Relaxed surfaces of ScAsTe3 (P21/m)

Miller indices refer to the conventional cell with roughly a = 7.3 Å, b = 4.0 Å, c = 10.3 Å, beta = 92.5°. A slab's termination, or an adsorbate's site, needn't be the most stable one. Unless it was free, the lattice is the bulk crystal's, which may come from another functional.

A (001) slab (2 As, 2 Sc and 6 Te atoms), relaxed in RPBE:
10
Lattice="4.0348 0 0 0 7.154 0 0 0 22.0002" pbc="T T F"
Te 1.009 2.984 7.347
Te 3.026 6.665 7.422
As 3.026 4.303 8.685
Sc 1.009 0.591 9.304
Te 3.026 1.881 11.005
Te 1.009 5.388 10.995
Sc 3.026 6.678 12.697
As 1.009 2.966 13.315
Te 1.009 0.604 14.578
Te 3.026 4.285 14.653

A (001) slab with H added as an adsorbate (4 As, 1 H, 4 Sc and 12 Te atoms), relaxed in RPBE with the first 12 atoms held:
21
Lattice="-8.0696 0 0 -4.0348 -7.154 0 0 0 22.0002" pbc="T T F"
Te -7.061 -4.17 6.097
Te -3.026 -4.17 6.097
Te -5.043 -0.489 6.172
Te -1.009 -0.489 6.172
As -9.078 -2.85 7.435
As -5.043 -2.85 7.435
Sc -11.096 -6.563 8.054
Sc -7.061 -6.563 8.054
Te -7.061 -1.765 9.745
Te -3.026 -1.765 9.745
Te -9.078 -5.273 9.755
Te -5.043 -5.273 9.755
Sc -5.019 -0.467 11.386
Sc -1.074 -0.444 11.358
As -6.933 -4.15 11.997
Te -7.12 -6.471 13.296
Te -11.199 -7.054 13.444
As -2.748 -4.335 13.459
Te -5.011 -2.84 13.491
Te -8.716 -2.53 13.464
H -2.763 -4.317 14.996

A (001) slab with H added as an adsorbate (4 As, 1 H, 4 Sc and 12 Te atoms), relaxed in RPBE with the first 12 atoms held:
21
Lattice="-8.0696 0 0 -4.0348 -7.154 0 0 0 22.0002" pbc="T T F"
Te -7.061 -4.17 6.097
Te -3.026 -4.17 6.097
Te -5.043 -0.489 6.172
Te -1.009 -0.489 6.172
As -9.078 -2.85 7.435
As -5.043 -2.85 7.435
Sc -11.096 -6.563 8.054
Sc -7.061 -6.563 8.054
Te -7.061 -1.765 9.745
Te -3.026 -1.765 9.745
Te -9.078 -5.273 9.755
Te -5.043 -5.273 9.755
Sc -4.997 -0.45 11.384
Sc -1.024 -0.479 11.408
H -3.186 -4.228 11.618
As -7.19 -4.147 12.027
As -3.285 -4.317 13.144
Te -6.997 -6.477 13.302
Te -10.988 -7.015 13.476
Te -9.128 -2.86 13.518
Te -5.388 -2.542 13.501

A (001) slab with H added as an adsorbate (4 As, 1 H, 4 Sc and 12 Te atoms), relaxed in RPBE with the first 12 atoms held:
21
Lattice="-8.0696 0 0 -4.0348 -7.154 0 0 0 22.0002" pbc="T T F"
Te -7.061 -4.17 6.097
Te -3.026 -4.17 6.097
Te -5.043 -0.489 6.172
Te -1.009 -0.489 6.172
As -9.078 -2.85 7.435
As -5.043 -2.85 7.435
Sc -11.096 -6.563 8.054
Sc -7.061 -6.563 8.054
Te -7.061 -1.765 9.745
Te -3.026 -1.765 9.745
Te -9.078 -5.273 9.755
Te -5.043 -5.273 9.755
Sc -5.045 -0.501 11.403
Sc -1.008 -0.475 11.444
As -7.075 -4.127 12.02
As -3.004 -4.143 12.032
H -5.072 -6.493 13.065
Te -10.971 -6.5 13.347
Te -7.178 -6.488 13.341
Te -9.072 -2.859 13.404
Te -5.032 -2.889 13.386

A (001) slab with H added as an adsorbate (4 As, 1 H, 4 Sc and 12 Te atoms), relaxed in RPBE with the first 12 atoms held:
21
Lattice="-8.0696 0 0 -4.0348 -7.154 0 0 0 22.0002" pbc="T T F"
Te -7.061 -4.17 6.097
Te -3.026 -4.17 6.097
Te -5.043 -0.489 6.172
Te -1.009 -0.489 6.172
As -9.078 -2.85 7.435
As -5.043 -2.85 7.435
Sc -11.096 -6.563 8.054
Sc -7.061 -6.563 8.054
Te -7.061 -1.765 9.745
Te -3.026 -1.765 9.745
Te -9.078 -5.273 9.755
Te -5.043 -5.273 9.755
Sc -4.949 -0.501 11.404
Sc -1.104 -0.502 11.404
As -7.058 -4.166 12.103
As -3.022 -3.786 12.19
Te -11.096 -6.408 13.054
Te -7.061 -6.535 13.364
Te -8.979 -2.741 13.479
Te -5.138 -2.741 13.477
H -11.093 -6.455 14.734

A (001) slab (4 As, 4 Sc and 12 Te atoms), relaxed in RPBE with the first 12 atoms held:
20
Lattice="-8.0696 0 0 -4.0348 -7.154 0 0 0 22.0002" pbc="T T F"
Te -7.061 -4.17 6.097
Te -3.026 -4.17 6.097
Te -5.043 -0.489 6.172
Te -1.009 -0.489 6.172
As -9.078 -2.85 7.435
As -5.043 -2.85 7.435
Sc -11.096 -6.563 8.054
Sc -7.061 -6.563 8.054
Te -7.061 -1.765 9.745
Te -3.026 -1.765 9.745
Te -9.078 -5.273 9.755
Te -5.043 -5.273 9.755
Sc -5.045 -0.476 11.444
Sc -1.011 -0.475 11.446
As -7.048 -4.201 12.035
As -3.015 -4.19 12.045
Te -11.091 -6.553 13.307
Te -7.061 -6.559 13.307
Te -9.067 -2.888 13.374
Te -5.038 -2.892 13.377
